Relaxed structures: In0.4375Al0.5625As0.4375P0.5625/In0.75Al0.25P on GaAs(001)

Each layer is strained to the substrate's lattice, and an alloy is one quasirandom cell.

A superlattice of the two layers (Al20As10In28P38), relaxed in r2SCAN:
96
Lattice="7.9917 0 0 0 7.9917 0 0 0 35.1329" pbc="T T T"
Al 7.977 0.005 0.747
Al 4.012 7.986 0.727
Al 4.006 3.994 0.808
In 7.985 3.982 0.87
As 2.019 0.082 2.124
P 2.132 3.92 2.23
As 5.972 7.974 2.196
P 5.863 4.009 2.276
Al 2.107 2.021 3.609
Al 5.906 2.031 3.583
Al 5.943 5.956 3.637
In 2.06 5.986 3.687
As 0 2.023 4.85
P 7.872 5.969 4.973
P 4.02 2.005 5.056
P 4.135 5.984 5.176
Al 4.073 0.027 6.421
Al 4.036 3.967 6.48
In 7.959 3.997 6.528
In 7.903 7.99 6.465
As 2.112 7.974 7.834
P 2.117 4.007 7.864
P 5.857 0.097 7.96
P 5.875 3.901 7.98
In 2.061 2.022 9.421
Al 5.928 1.992 9.37
In 5.901 6.001 9.424
In 2.1 5.963 9.462
As 7.872 1.907 10.83
As 4.124 2.017 11.004
As 7.986 6.074 10.962
P 4.014 5.969 11.113
Al 7.948 0.038 12.395
In 7.943 3.947 12.439
Al 4.038 4.011 12.447
Al 4.03 7.97 12.369
As 2.013 0.111 13.737
P 2.098 3.897 13.785
P 5.887 4.008 13.93
As 5.968 7.982 13.875
Al 2.082 2.049 15.229
In 2.019 5.963 15.24
Al 5.914 2.045 15.255
Al 5.965 5.95 15.298
As 0.011 2.018 16.54
P 7.9 5.981 16.636
P 3.988 2.101 16.657
P 4.08 5.898 16.724
In 4.001 0.015 18.119
Al 4.004 3.991 18.128
In 7.982 4.012 18.204
In 7.979 7.981 18.168
P 2.13 4.014 19.579
P 5.859 3.987 19.591
P 5.966 0.01 19.675
P 2.02 7.975 19.663
In 2.064 2.017 21.145
In 5.93 2.019 21.172
In 2.073 5.975 21.201
In 5.924 5.975 21.16
P 0.006 2.01 22.585
P 7.974 5.986 22.616
P 3.991 1.999 22.804
P 4.024 5.994 22.847
Al 4.013 0.02 24.143
In 7.966 0.019 24.13
Al 4.014 3.977 24.135
In 7.966 3.981 24.129
P 2.103 0.001 25.517
P 2.096 3.995 25.49
P 5.878 0.103 25.611
P 5.888 3.893 25.584
In 2.051 2.014 27.04
Al 5.939 2.016 27.036
In 2.058 5.978 27.034
In 5.939 5.978 27.031
P 7.89 1.999 28.383
P 4.101 2.104 28.548
P 0.004 5.997 28.478
P 3.998 5.887 28.643
In 4.012 0.021 29.999
In 7.974 0.027 29.976
Al 4.014 3.975 30.023
In 7.977 3.973 29.974
P 2.088 3.968 31.414
P 5.907 3.997 31.443
P 1.997 0.02 31.495
P 5.995 7.986 31.528
In 2.03 2.013 33.029
In 5.97 2.016 33.008
In 2.022 5.973 32.982
In 5.977 5.972 33.028
P 7.982 1.932 34.52
P 0.016 6.051 34.532
P 4.014 2.018 34.606
P 3.986 5.968 34.597
